Relaxed point defects in RbGeB3O7 (Pna21)

Each is one defect in a periodic cell, named by the atoms that it adds and removes. Nearby atoms may have rearranged, and its site needn't be the most stable one. Unless it was free, the lattice is the bulk crystal's, which may come from another functional.

One O vacancy (B24Ge8O55Rb8), relaxed in r2SCAN:
95
Lattice="9.4024 0 6.9738 -18.8047 0 0 -9.4024 -9.4773 -13.9476" pbc="T T T"
O -21.503 -8.879 -13.006
O -12.346 -8.897 -13.033
O -25.859 -8.833 -12.095
O -16.441 -8.685 -12.073
B -22.016 -8.768 -11.734
B -12.697 -8.747 -11.713
Ge -6.988 -8.49 -10.368
Ge -16.357 -8.449 -10.323
B -23.269 -7.35 -10.112
B -13.84 -7.31 -10.024
O -24.707 -7.203 -9.985
O -20.011 -6.982 -9.969
O -10.595 -6.946 -9.89
O -8.601 -8.158 -9.827
O -17.981 -8.13 -9.801
O -15.278 -7.188 -9.836
B -21.892 -9.326 -9.415
B -12.381 -9.242 -9.4
O -22.754 -8.336 -9.109
O -13.26 -8.283 -9.047
O -16.012 -9.307 -7.342
O -6.693 -9.267 -7.323
Rb -18.64 -7.783 -6.956
Rb -9.289 -7.707 -6.98
Rb -4.595 -6.395 -6.958
Rb -14.171 -6.16 -6.932
O -7.546 -5.254 -6.081
O -17.075 -5.179 -6.091
B -20.478 -4.633 -5.983
B -11.086 -4.559 -5.993
O -11.785 -5.354 -5.125
O -2.353 -5.39 -5.083
B -17.435 -5.352 -4.795
B -7.974 -5.377 -4.776
O -13.475 -7.764 -4.501
O -18.231 -6.403 -4.472
O -8.809 -6.398 -4.49
O -4.121 -7.728 -4.426
O -16.974 -4.488 -3.802
O -7.517 -4.517 -3.801
Rb -14.311 -3.081 -3.529
Ge -11.697 -5.702 -3.402
Rb -4.947 -3.064 -3.428
Ge -2.267 -5.66 -3.335
B -9.164 -6.807 -3.122
B 0.249 -6.82 -3.108
O -13.308 -6.023 -2.853
O -3.886 -5.968 -2.802
O -11.255 -4.173 -2.635
O -1.777 -4.11 -2.644
B -17.179 -4.83 -2.465
B -7.819 -4.793 -2.449
O -8.675 -5.803 -2.142
O 0.808 -5.845 -2.117
O -16.482 -4.039 -1.585
O -7.21 -3.974 -1.561
B -10.866 -4.085 -1.331
B -1.414 -3.991 -1.321
O -10.055 -3.042 -1.014
O -0.567 -2.995 -0.995
O -14.607 -1.638 -1.039
O -5.275 -1.597 -0.99
O -1.945 -4.836 -0.365
O -11.325 -4.941 -0.348
Ge 2.286 -3.713 0.146
Ge -7.476 -3.497 0.186
Ge -2.508 -0.97 0.19
Ge -11.708 -0.923 0.151
B -9.714 -2.718 0.334
B -14.284 -2.047 0.34
B -0.259 -2.596 0.389
B -5.051 -2.06 0.394
O -12.833 -2.192 0.514
O 3.926 -3.366 0.619
O -5.741 -3.299 0.643
O 1.182 -2.444 0.576
O -3.605 -2.25 0.611
O -10.05 -1.355 0.637
O -0.868 -1.291 0.677
B -15.735 -0.117 0.971
B -6.388 -0.035 0.998
O -10.207 -3.639 1.328
O -0.799 -3.609 1.344
O -14.824 -1.053 1.313
O -5.545 -1.014 1.359
O -12.189 -0.16 3.202
O -2.767 -0.101 3.206
Rb -0.132 -1.63 3.487
Rb -9.588 -1.559 3.581
O -6.482 -0.529 4.319
O 2.871 -0.535 4.343
O 6.978 -0.639 5.432
O -2.22 -0.515 5.418
B -6.077 -0.654 5.63
B 3.259 -0.626 5.66

One Ge vacancy (B24Ge7O56Rb8), relaxed in r2SCAN:
95
Lattice="9.4024 0 6.9738 -18.8047 0 0 -9.4024 -9.4773 -13.9476" pbc="T T T"
O -16.912 -9.371 -12.105
O -25.658 -8.618 -12.139
B -12.548 -8.755 -11.797
B -22.103 -8.683 -11.72
Ge -16.478 -8.755 -10.541
Ge -6.906 -8.393 -10.385
O -15.374 -7.416 -10.305
B -13.93 -7.427 -10.227
O -8.571 -8.036 -10.02
B -23.166 -7.26 -9.97
B -18.457 -6.934 -9.948
O -10.641 -6.915 -9.943
O -17.989 -8.292 -9.786
O -24.624 -7.169 -9.792
O -19.901 -6.953 -9.727
B -12.484 -9.334 -9.484
B -21.825 -9.282 -9.43
O -13.425 -8.408 -9.209
O -22.611 -8.27 -9.03
O -17.811 -6.064 -8.9
O -15.96 -9.283 -7.367
O -11.327 -4.923 -7.12
Rb -13.872 -6.545 -7.003
Rb -18.623 -7.888 -6.902
Rb -9.181 -7.78 -6.924
Rb -4.401 -6.207 -6.875
O -16.1 -4.714 -6.906
O -17.29 -5.26 -6.281
O -2.721 -8.873 -6.125
O -12.405 -8.822 -6.082
O -7.483 -5.239 -5.882
B -10.985 -4.591 -5.8
B -20.409 -4.361 -5.793
O -2.428 -5.102 -4.968
B -17.437 -5.282 -4.87
O -11.653 -5.315 -4.862
O -3.962 -7.727 -4.568
O -18.396 -6.186 -4.573
B -7.865 -5.398 -4.563
O -13.45 -7.622 -4.384
O -8.72 -6.413 -4.314
O -16.723 -4.635 -3.886
O -7.374 -4.597 -3.519
Rb -14.273 -3.071 -3.503
Rb -4.7 -2.955 -3.527
Ge -2.399 -5.666 -3.308
B 0.19 -6.721 -3.209
Ge -11.524 -5.611 -3.125
O -4.036 -6.081 -2.861
O -13.182 -5.932 -2.672
B -17.062 -4.903 -2.531
O -2.031 -4.183 -2.422
O -10.905 -4.097 -2.435
O 0.763 -5.773 -2.218
B -7.612 -5.046 -2.216
O -16.367 -4.195 -1.58
O -6.982 -4.214 -1.246
B -1.504 -4.082 -1.165
B -10.55 -3.901 -1.104
O -5.24 -1.483 -1.076
O -14.656 -1.71 -0.997
O -0.636 -3.079 -0.927
O -9.715 -2.894 -0.777
O -7.314 -0.484 -0.448
O -11.133 -4.727 -0.161
Ge -2.365 -0.943 0.109
Ge 2.319 -3.797 0.153
Ge -11.857 -0.871 0.168
B -4.961 -1.715 0.26
B -0.211 -2.657 0.412
B -14.332 -2.083 0.379
O 1.228 -2.497 0.48
B -9.513 -2.374 0.628
O -12.897 -2.19 0.582
O -3.641 -2.069 0.573
O 3.926 -3.414 0.674
O -0.791 -1.334 0.694
O -10.244 -1.077 0.72
B -7.268 -1.069 0.945
B -15.684 -0.055 0.953
O -8.184 -2.153 1.073
O -5.872 -1.569 1.223
O -14.902 -1.082 1.336
O -0.695 -3.613 1.441
O -10.183 -3.372 1.565
O -2.739 -0.16 3.134
O -12.225 -0.103 3.167
Rb -9.573 -1.587 3.63
Rb -0.099 -1.581 3.642
O 2.831 -0.507 4.246
O -6.509 -0.684 4.33
O 7.062 -0.663 5.357
O -2.398 -0.588 5.394
B 2.987 -0.801 5.59
B -6.096 -0.709 5.632
